Relaxed crystal structures

InSb2Se6 (P-31m), relaxed in r2SCAN+rVV10:
{"group": "P-31m", "cell": {"a": 6.637, "c": 6.187}, "sites": [["In", "1a", 0, 0, 0], ["Sb", "2c", "1/3", "2/3", 0], ["Se", "6k", 0.3363, 0, 0.2608]]}

AgSb2Se6 (P-31m), relaxed in r2SCAN+rVV10:
{"group": "P-31m", "cell": {"a": 6.77, "c": 5.339}, "sites": [["Ag", "1a", 0, 0, 0], ["Sb", "2c", "1/3", "2/3", 0], ["Se", "6k", 0.3285, 0, 0.2933]]}

InSb2Se3S3 (P-31m), relaxed in r2SCAN+rVV10:
{"group": "P-31m", "cell": {"a": 6.5, "c": 12.152}, "sites": [["In", "2e", 0, 0, 0.2352], ["Sb", "4h", "1/3", "2/3", 0.2428], ["S", "6k", 0.6579, 0, 0.1193], ["Se", "6k", 0.3327, 0, 0.3751]]}

Nb4Sb3Se4S4 (P-1), relaxed in r2SCAN+rVV10:
{"group": "P-1", "cell": {"a": 6.862, "b": 6.863, "c": 17.489, "alpha": 82.16, "beta": 86.93, "gamma": 60.04}, "sites": [["Nb", "2i", 0.0069, 0.4387, 0.1681], ["Nb", "2i", 0.0095, 0.9381, 0.1679], ["Nb", "2i", 0.4912, 0.0626, 0.8319], ["Nb", "2i", 0.4915, 0.5642, 0.8321], ["Sb", "2i", 0.1496, 0.8668, 0.4443], ["Sb", "2i", 0.1668, 0.4977, 0.5448], ["Sb", "2i", 0.4896, 0.816, 0.5432], ["Se", "2i", 0.1526, 0.2631, 0.7335], ["Se", "2i", 0.1541, 0.7655, 0.733], ["Se", "2i", 0.3439, 0.2341, 0.2664], ["Se", "2i", 0.3495, 0.7311, 0.2662], ["S", "2i", 0.1624, 0.196, 0.9179], ["S", "2i", 0.1626, 0.6969, 0.9181], ["S", "2i", 0.3362, 0.3026, 0.082], ["S", "2i", 0.3387, 0.8017, 0.082]]}

ZnSbSe2S (P-3m1), relaxed in r2SCAN+rVV10:
{"group": "P-3m1", "cell": {"a": 3.853, "c": 19.016}, "sites": [["S", "2d", "1/3", "2/3", 0.0851], ["Zn", "2c", 0, 0, 0.0992], ["Se", "2c", 0, 0, 0.2533], ["Sb", "2d", "2/3", "1/3", 0.3408], ["Se", "2d", "1/3", "2/3", 0.4287]]}

ZnSbSe2S (P-3m1), relaxed in r2SCAN+rVV10:
{"group": "P-3m1", "cell": {"a": 3.863, "c": 18.796}, "sites": [["S", "2d", "1/3", "2/3", 0.082], ["Zn", "2d", "2/3", "1/3", 0.0546], ["Se", "2d", "2/3", "1/3", 0.2492], ["Sb", "2c", 0, 0, 0.337], ["Se", "2d", "1/3", "2/3", 0.4254]]}

ZnInSb2Se4S2 (P21/m), relaxed in r2SCAN+rVV10:
{"group": "P2_1/m", "cell": {"a": 6.803, "b": 3.914, "c": 19.269, "beta": 90.51}, "sites": [["In", "2e", 0.7608, 0.25, 0.1177], ["Zn", "2e", 0.2512, 0.75, 0.1203], ["S", "2e", 0.1038, 0.25, 0.0804], ["S", "2e", 0.5721, 0.75, 0.0759], ["Se", "2e", 0.7539, 0.25, 0.2541], ["Se", "2e", 0.2532, 0.75, 0.2514], ["Sb", "2e", 0.4187, 0.25, 0.3396], ["Sb", "2e", 0.9256, 0.75, 0.3448], ["Se", "2e", 0.0958, 0.25, 0.4276], ["Se", "2e", 0.5888, 0.75, 0.4252]]}

Cd2Sb2Se3S2 (P63mc), relaxed in r2SCAN+rVV10:
{"group": "P6_3mc", "cell": {"a": 4.103, "c": 32.532}, "sites": [["S", "2b", "1/3", "2/3", 0.0424], ["Cd", "2b", "2/3", "1/3", 0.0179], ["Se", "2b", "2/3", "1/3", 0.1218], ["Sb", "2a", 0, 0, 0.1669], ["Se", "2b", "1/3", "2/3", 0.2286], ["Sb", "2b", "2/3", "1/3", 0.2815], ["Se", "2a", 0, 0, 0.3294], ["Cd", "2a", 0, 0, 0.4146], ["S", "2b", "1/3", "2/3", 0.4365]]}

Cd2Sb2Se3S2 (R3m), relaxed in r2SCAN+rVV10:
{"group": "R3m", "cell": {"a": 4.081, "c": 48.974}, "sites": [["Se", "3a", 0, 0, 0], ["Sb", "3a", 0, 0, 0.7024], ["Se", "3a", 0, 0, 0.4009], ["Cd", "3a", 0, 0, 0.458], ["S", "3a", 0, 0, 0.141], ["Sb", "3a", 0, 0, 0.2928], ["Se", "3a", 0, 0, 0.5958], ["Cd", "3a", 0, 0, 0.5262], ["S", "3a", 0, 0, 0.8748]]}

AgCdSb2Se3S2 (R3m), relaxed in r2SCAN+rVV10:
{"group": "R3m", "cell": {"a": 4.042, "c": 49.119}, "sites": [["Se", "3a", 0, 0, 0.6667], ["Sb", "3a", 0, 0, 0.0307], ["Se", "3a", 0, 0, 0.4038], ["Sb", "3a", 0, 0, 0.7742], ["Se", "3a", 0, 0, 0.1395], ["Ag", "3a", 0, 0, 0.1973], ["S", "3a", 0, 0, 0.5403], ["Cd", "3a", 0, 0, 0.5928], ["S", "3a", 0, 0, 0.9447]]}

SnSbSe2S2 (P-3m1), relaxed in r2SCAN+rVV10:
{"group": "P-3m1", "cell": {"a": 3.756, "c": 24.454}, "sites": [["S", "2d", "1/3", "2/3", 0.06], ["Sn", "2c", 0, 0, 0.1188], ["Se", "2d", "2/3", "1/3", 0.184], ["S", "2d", "1/3", "2/3", 0.3084], ["Sb", "2c", 0, 0, 0.371], ["Se", "2d", "2/3", "1/3", 0.4401]]}

PtSbSe2S2 (P3m1), relaxed in r2SCAN+rVV10:
{"group": "P3m1", "cell": {"a": 3.689, "c": 22.904}, "sites": [["S", "1b", "1/3", "2/3", 0.0624], ["Pt", "1a", 0, 0, 0.1136], ["Se", "1c", "2/3", "1/3", 0.1704], ["S", "1b", "1/3", "2/3", 0.295], ["Sb", "1a", 0, 0, 0.3636], ["Se", "1c", "2/3", "1/3", 0.4386], ["Se", "1a", 0, 0, 0.5706], ["Sb", "1b", "1/3", "2/3", 0.6456], ["S", "1c", "2/3", "1/3", 0.7144], ["Se", "1a", 0, 0, 0.8377], ["Pt", "1b", "1/3", "2/3", 0.8945], ["S", "1c", "2/3", "1/3", 0.946]]}

SnSbSe2S2 (P-3m1), relaxed in r2SCAN+rVV10:
{"group": "P-3m1", "cell": {"a": 3.756, "c": 48.796}, "sites": [["S", "2d", "1/3", "2/3", 0.0302], ["Sn", "2c", 0, 0, 0.0597], ["Se", "2d", "2/3", "1/3", 0.0923], ["S", "2d", "1/3", "2/3", 0.1546], ["Sn", "2c", 0, 0, 0.1842], ["Se", "2d", "2/3", "1/3", 0.2168], ["S", "2d", "1/3", "2/3", 0.2792], ["Sb", "2c", 0, 0, 0.3106], ["Se", "2d", "2/3", "1/3", 0.3452], ["S", "2d", "1/3", "2/3", 0.4037], ["Sb", "2c", 0, 0, 0.4353], ["Se", "2d", "2/3", "1/3", 0.4699]]}

SnSbSe2S2 (P-3m1), relaxed in r2SCAN+rVV10:
{"group": "P-3m1", "cell": {"a": 3.742, "c": 12.348}, "sites": [["Sn", "1a", 0, 0, 0], ["Sb", "1b", 0, 0, 0.5], ["S", "2d", "1/3", "2/3", 0.1168], ["Se", "2d", "1/3", "2/3", 0.6375]]}

SnSbSe2S2 (P-3m1), relaxed in r2SCAN+rVV10:
{"group": "P-3m1", "cell": {"a": 3.741, "c": 25.253}, "sites": [["Se", "2c", 0, 0, 0.0709], ["Sb", "2d", "1/3", "2/3", 0.1382], ["Se", "2d", "2/3", "1/3", 0.2054], ["S", "2c", 0, 0, 0.3258], ["Sn", "2d", "1/3", "2/3", 0.3829], ["S", "2d", "2/3", "1/3", 0.4397]]}

InSb2Se3S3 (Cm), relaxed in r2SCAN+rVV10:
{"group": "Cm", "cell": {"a": 19.708, "b": 3.732, "c": 6.077, "beta": 89.75}, "sites": [["In", "2a", 0, 0, 0], ["Sb", "2a", 0.3372, 0, 0.0015], ["Sb", "2a", 0.661, 0, 0.0014], ["S", "2a", 0.111, 0, 0.2481], ["S", "2a", 0.443, 0, 0.2384], ["Se", "2a", 0.7735, 0, 0.2709], ["Se", "2a", 0.8876, 0, 0.7237], ["S", "2a", 0.5582, 0, 0.7636], ["Se", "2a", 0.2164, 0, 0.7367]]}

InSb2Se3S3 (P-3m1), relaxed in r2SCAN+rVV10:
{"group": "P-3m1", "cell": {"a": 3.932, "c": 34.666}, "sites": [["Se", "1a", 0, 0, 0], ["Sb", "2d", "1/3", "2/3", 0.0555], ["Se", "2d", "2/3", "1/3", 0.1013], ["S", "2c", 0, 0, 0.1826], ["Sb", "2d", "1/3", "2/3", 0.2235], ["S", "2d", "2/3", "1/3", 0.2724], ["In", "2d", "2/3", "1/3", 0.3415], ["S", "2c", 0, 0, 0.3727], ["Se", "2d", "1/3", "2/3", 0.4579], ["Se", "1b", 0, 0, 0.5]]}

InSb2Se3S3 (P2/m), relaxed in r2SCAN+rVV10:
{"group": "P2/m", "cell": {"a": 6.502, "b": 3.752, "c": 18.271, "beta": 90.81}, "sites": [["In", "2m", 0.0013, 0, 0.1568], ["Sb", "2n", 0.4973, 0.5, 0.1587], ["S", "2m", 0.3419, 0, 0.0781], ["S", "2n", 0.8148, 0.5, 0.0799], ["S", "2n", 0.1795, 0.5, 0.2355], ["Se", "2m", 0.6625, 0, 0.2478], ["Se", "2m", 0.3285, 0, 0.4075], ["Se", "2n", 0.8311, 0.5, 0.407], ["Sb", "1c", 0, 0, 0.5], ["Sb", "1h", 0.5, 0.5, 0.5]]}
